Relaxed surfaces of ZnFe9 (P4/mmm)

Miller indices refer to the conventional cell with roughly a = 2.9 Å, c = 14.2 Å. A slab's termination, or an adsorbate's site, needn't be the most stable one. Unless it was free, the lattice is the bulk crystal's, which may come from another functional.

A (001) slab (9 Fe and 1 Zn atoms, net moment 24.2 μB), relaxed in r2SCAN with the first 4 atoms held:
10
Lattice="2.8929 0 0 0 2.8929 0 0 0 26.8634" pbc="T T F"
Fe 0 0 11.262
Fe 1.446 1.446 12.671
Fe 0 0 14.08
Fe 1.446 1.446 15.505
Fe 1.446 1.446 7.078
Fe 0 0 8.4
Fe 1.446 1.446 9.841
Fe 0 0 16.912
Fe 1.446 1.446 18.299
Zn 0 0 19.768
